Relaxed structures: I-42d CuBSe2(101) on F-43m AlP(110)

3 cells of CuBSe2(101) on 4 of AlP(110), with [13-1] along [1-1-1]; the film is strained by −0.6% and −2.3% in the plane and +1.3% along its normal. The learned potential PET-MAD placed the film on the substrate, for up to three pairs of terminations. DFT then relaxed up to 6 Å on each side of the interface, with the rest of the substrate held and the rest of the film rigid, and the same atoms of each slab alone.

The strained slab of I-42d CuBSe2(101) alone (24 B, 24 Cu and 48 Se atoms), relaxed in r2SCAN+rVV10:
96
Lattice="7.7267 5.4636 0 -7.7267 5.4636 0 0 0 30.72" pbc="T T F"
Se -4.024 6.209 6.632
Se 1.127 6.209 6.632
Se 6.279 6.208 6.632
Cu 0.407 1.913 6.878
Cu -2.169 7.376 6.878
Cu 2.982 7.376 6.878
Cu -2.292 4.937 7.633
Cu 2.859 4.937 7.633
Cu 0.283 10.4 7.633
Se -3.286 2.871 8.265
Se 1.865 2.871 8.265
Se -0.71 8.335 8.265
B -4.581 6.701 8.561
B 0.57 6.701 8.561
B 5.721 6.701 8.561
Se -5.707 5.049 9.187
Se -0.556 5.049 9.187
Se 4.595 5.049 9.187
B -4.648 3.362 9.777
B 0.503 3.362 9.777
B -2.073 8.826 9.777
Se -0.764 1.782 10.133
Se -3.34 7.246 10.132
Se 1.811 7.245 10.132
Cu -7.198 5.459 10.956
Cu -2.047 5.459 10.956
Cu 3.104 5.459 10.956
Se -3.584 3.771 11.524
Se 1.567 3.771 11.524
Se -1.009 9.234 11.524
Cu -2.051 2.065 12.084
Cu -4.627 7.529 12.084
Cu 0.524 7.529 12.084
Se -5.928 5.749 12.915
Se -0.777 5.749 12.915
Se 4.374 5.749 12.915
B -4.638 4.175 13.272
B 0.513 4.175 13.272
B 5.664 4.175 13.272
Se -0.557 2.501 13.86
Se -3.133 7.965 13.86
Se 2.018 7.965 13.86
B 0.512 0.827 14.451
B -2.063 6.29 14.451
B 3.088 6.29 14.451
Se -3.353 4.716 14.811
Se 1.798 4.716 14.811
Se -0.777 10.18 14.811
Cu -2.044 2.936 15.638
Cu 3.107 2.936 15.638
Cu 0.532 8.399 15.638
Se 1.566 1.245 16.206
Se -1.009 6.709 16.206
Se 4.142 6.709 16.206
Cu -4.627 5.013 16.773
Cu 0.524 5.013 16.773
Cu 5.675 5.013 16.773
Se -0.777 3.234 17.603
Se 4.374 3.234 17.603
Se 1.798 8.697 17.603
B 0.513 1.659 17.961
B -2.062 7.123 17.961
B 3.089 7.123 17.961
Se -3.133 5.449 18.548
Se 2.018 5.449 18.548
Se 7.169 5.449 18.548
B -2.06 3.763 19.131
B 3.091 3.763 19.131
B 0.515 9.227 19.131
Se 1.799 2.199 19.497
Se -0.777 7.662 19.497
Se 4.374 7.662 19.497
Cu -4.649 5.864 20.325
Cu 0.502 5.864 20.325
Cu 5.653 5.864 20.325
Se -1.022 4.151 20.883
Se 4.129 4.151 20.883
Se 1.554 9.614 20.883
Cu 0.595 2.548 21.495
Cu -1.981 8.012 21.495
Cu 3.17 8.012 21.495
Se -0.713 0.734 22.227
Se -3.289 6.198 22.227
Se 1.862 6.198 22.227
B -2.074 4.501 22.651
B 3.077 4.501 22.651
B 0.502 9.965 22.651
B -4.931 6.575 23.218
B 0.22 6.575 23.218
B 5.372 6.575 23.218
Se -3.167 2.917 23.397
Se 1.984 2.917 23.397
Se -0.592 8.38 23.397
Se -5.909 5.104 24.098
Se -0.758 5.104 24.098
Se 4.393 5.104 24.098

The interface (40 Al, 24 B, 24 Cu, 40 P and 48 Se atoms), relaxed in r2SCAN+rVV10:
176
Lattice="7.7267 5.4636 0 -7.7267 5.4636 0 0 0 50.4" pbc="T T F"
P -0.005 1.223 6.87
P -3.868 6.686 6.87
P -0.005 6.686 6.87
P 3.858 6.686 6.87
Al -1.936 2.326 7.478
Al 1.927 2.326 7.478
Al -1.936 7.79 7.478
Al 1.927 7.79 7.478
Al -0.001 0.003 8.893
Al -3.864 5.467 8.893
Al -0.001 5.466 8.893
Al 3.862 5.466 8.893
P -5.797 4.099 8.987
P -1.934 4.099 8.987
P 1.93 4.099 8.987
P 5.793 4.099 8.987
P 0 1.342 10.886
Al -1.93 2.717 10.925
Al 1.933 2.717 10.925
P -3.863 6.806 10.886
P 0 6.806 10.886
P 3.863 6.806 10.886
Al -1.93 8.181 10.925
Al 1.933 8.181 10.925
Al 0 0 12.832
P -5.795 4.098 12.832
P -1.932 4.098 12.832
P 1.932 4.098 12.832
P 5.795 4.098 12.832
Al -3.863 5.464 12.832
Al 0 5.464 12.832
Al 3.863 5.464 12.832
P 0 1.366 14.764
Al -1.932 2.732 14.764
Al 1.932 2.732 14.764
P -3.863 6.83 14.764
P 0 6.83 14.764
P 3.863 6.83 14.764
Al -1.932 8.195 14.764
Al 1.932 8.195 14.764
Al 0 0 16.696
P -5.795 4.098 16.696
P -1.932 4.098 16.696
P 1.932 4.098 16.696
P 5.795 4.098 16.696
Al -3.863 5.464 16.696
Al 0 5.464 16.696
Al 3.863 5.464 16.696
P 0 1.366 18.628
Al -1.932 2.732 18.628
Al 1.932 2.732 18.628
P -3.863 6.83 18.628
P 0 6.83 18.628
P 3.863 6.83 18.628
Al -1.932 8.195 18.628
Al 1.932 8.195 18.628
P -1.938 4.068 20.546
P 5.818 4.141 20.54
Al -3.844 5.464 20.533
P -5.76 4.084 20.574
P 1.897 4.1 20.586
Al -7.689 5.461 20.554
Al -0.016 5.466 20.557
Al 3.843 5.454 20.595
P -3.867 7.046 22.295
Al -1.848 8.227 22.444
P -0.03 1.299 22.517
Al -1.976 2.698 22.487
Al 1.822 2.736 22.537
P 0.06 6.879 22.467
Al 2.03 8.195 22.526
P 3.851 6.7 22.637
Al -3.658 5.664 24.094
P -2.053 4.116 24.27
P -5.51 4.275 24.343
Al -0.163 5.391 24.26
Al 3.789 5.221 24.538
Al -7.595 5.464 24.524
P -1.804 9.493 24.466
P 1.698 3.974 24.601
Se -0.724 1.847 25.951
Se -3.572 7.243 26.048
Se 1.593 7.255 26.001
B 2.537 9.028 26.183
B 0.714 3.415 26.318
B -2.201 8.812 26.277
Se -0.543 5.118 26.859
Se 4.476 5.173 26.946
Se -6.002 5.181 27.169
B 5.596 6.883 27.435
Se -3.483 3.005 27.593
B -4.783 6.757 27.636
B 0.445 6.759 27.574
Se -0.923 8.337 27.835
Se 1.764 2.944 27.986
Cu -2.17 4.668 28.615
Cu 3.006 4.794 28.735
Cu 0.223 10.121 28.874
Se -1.164 1.013 29.268
Se -3.651 6.398 29.323
Se 1.497 6.497 29.314
Cu 3.152 8.203 29.689
Cu -2.154 8.155 29.831
Cu 0.38 2.683 29.857
Se -0.897 4.485 30.64
Se -6.023 4.424 30.688
Se 4.274 4.463 30.677
B -4.754 6.027 31.034
B 0.413 6.049 31.024
B 5.544 6.053 31.033
Se 1.903 2.255 31.611
Se -0.672 7.718 31.611
Se 4.479 7.718 31.611
B -2.178 3.929 32.203
B 2.973 3.929 32.203
B 0.397 9.393 32.203
Se -3.467 5.503 32.562
Se 1.684 5.503 32.562
Se 6.835 5.503 32.562
Cu 0.417 1.82 33.389
Cu -2.158 7.284 33.389
Cu 2.993 7.284 33.389
Se -1.124 3.511 33.957
Se 4.027 3.511 33.957
Se 1.451 8.974 33.957
Cu -4.742 5.206 34.524
Cu 0.409 5.206 34.524
Cu 5.561 5.206 34.524
Se 1.684 1.522 35.354
Se -0.892 6.986 35.354
Se 4.259 6.986 35.354
B -2.177 3.096 35.712
B 2.974 3.096 35.712
B 0.398 8.56 35.712
Se -3.248 4.77 36.299
Se 1.903 4.77 36.299
Se -0.672 10.233 36.299
B 0.397 0.981 36.891
B -2.178 6.445 36.891
B 2.973 6.445 36.891
Se -0.892 2.555 37.25
Se -3.468 8.019 37.25
Se 1.684 8.019 37.25
Cu -4.734 4.335 38.078
Cu 0.417 4.335 38.078
Cu 5.568 4.335 38.078
Se -6.275 6.037 38.641
Se -1.124 6.037 38.641
Se 4.027 6.037 38.641
Cu -2.177 2.278 39.19
Cu 2.974 2.278 39.19
Cu 0.398 7.741 39.19
Se -3.458 4.058 40.043
Se 1.694 4.058 40.043
Se -0.882 9.521 40.043
B -7.336 5.638 40.39
B -2.185 5.638 40.39
B 2.966 5.638 40.39
Se -0.681 1.864 40.959
Se -3.256 7.328 40.959
Se 1.895 7.328 40.959
B -4.714 3.506 41.614
B 0.437 3.506 41.614
B -2.138 8.97 41.614
Se -5.983 5.155 41.91
Se -0.832 5.155 41.91
Se 4.319 5.155 41.91
Cu -2.421 1.753 42.518
Cu -4.997 7.217 42.518
Cu 0.154 7.217 42.518
Cu -2.284 4.17 43.279
Cu 2.867 4.17 43.279
Cu 0.292 9.633 43.279
Se -4.141 3.005 43.538
Se 1.01 3.005 43.538
Se -1.566 8.469 43.538

The strained slab of I-42d CuBSe2(101) alone (24 B, 24 Cu and 48 Se atoms), relaxed in r2SCAN+rVV10:
96
Lattice="7.7267 5.4636 0 -7.7267 5.4636 0 0 0 30.72" pbc="T T F"
Se -0.865 1.964 6.636
Se -3.44 7.427 6.636
Se 1.711 7.428 6.637
Se -5.826 5.227 7.323
Se -0.674 5.226 7.324
Se 4.477 5.226 7.324
B 0.122 3.415 7.543
B -2.454 8.879 7.543
B 2.698 8.88 7.543
B -4.74 6.804 8.08
B 0.41 6.804 8.08
B 5.562 6.804 8.08
Se -3.377 3.03 8.506
Se 1.774 3.029 8.506
Se -0.801 8.493 8.506
Cu -2.071 4.836 9.212
Cu 3.08 4.836 9.212
Cu 0.505 10.3 9.212
Se -1.115 0.983 9.839
Se -3.691 6.447 9.84
Se 1.461 6.447 9.839
Cu 0.409 2.704 10.385
Cu -2.167 8.167 10.385
Cu 2.984 8.167 10.385
Se -6.024 4.501 11.223
Se -0.873 4.501 11.223
Se 4.278 4.501 11.223
B -4.727 6.062 11.588
B 0.424 6.062 11.588
B 5.575 6.062 11.588
Se 1.92 2.282 12.169
Se -0.656 7.746 12.169
Se 4.495 7.746 12.169
B -2.162 3.957 12.761
B 2.99 3.957 12.761
B 0.414 9.42 12.761
Se -3.451 5.531 13.12
Se 1.7 5.531 13.12
Se 6.851 5.531 13.12
Cu 0.434 1.847 13.948
Cu -2.142 7.311 13.948
Cu 3.009 7.311 13.948
Se -1.108 3.538 14.515
Se 4.043 3.538 14.515
Se 1.468 9.002 14.515
Cu -4.725 5.234 15.082
Cu 0.426 5.234 15.082
Cu 5.577 5.234 15.082
Se 1.7 1.55 15.913
Se -0.875 7.013 15.913
Se 4.276 7.013 15.913
B -2.161 3.124 16.27
B 2.99 3.124 16.27
B 0.415 8.587 16.27
Se -3.231 4.798 16.858
Se 1.92 4.798 16.858
Se -0.656 10.261 16.858
B 0.414 1.009 17.449
B -2.162 6.472 17.449
B 2.99 6.472 17.449
Se -0.875 2.583 17.808
Se -3.451 8.046 17.808
Se 1.7 8.046 17.808
Cu -4.718 4.363 18.636
Cu 0.434 4.363 18.636
Cu 5.585 4.363 18.636
Se -6.259 6.064 19.199
Se -1.108 6.064 19.199
Se 4.044 6.064 19.199
Cu -2.161 2.305 19.749
Cu 2.99 2.305 19.749
Cu 0.415 7.769 19.749
Se -3.441 4.085 20.601
Se 1.71 4.085 20.601
Se -0.865 9.549 20.601
B -7.319 5.666 20.949
B -2.168 5.666 20.949
B 2.983 5.666 20.949
Se -0.664 1.892 21.517
Se -3.24 7.355 21.517
Se 1.911 7.355 21.517
B -4.697 3.534 22.172
B 0.454 3.534 22.172
B -2.122 8.997 22.172
Se -5.967 5.183 22.468
Se -0.815 5.183 22.468
Se 4.336 5.183 22.468
Cu -2.405 1.781 23.076
Cu -4.98 7.244 23.076
Cu 0.171 7.244 23.076
Cu -2.267 4.197 23.837
Cu 2.884 4.197 23.837
Cu 0.308 9.661 23.837
Se -4.125 3.033 24.096
Se 1.026 3.033 24.096
Se -1.549 8.496 24.096
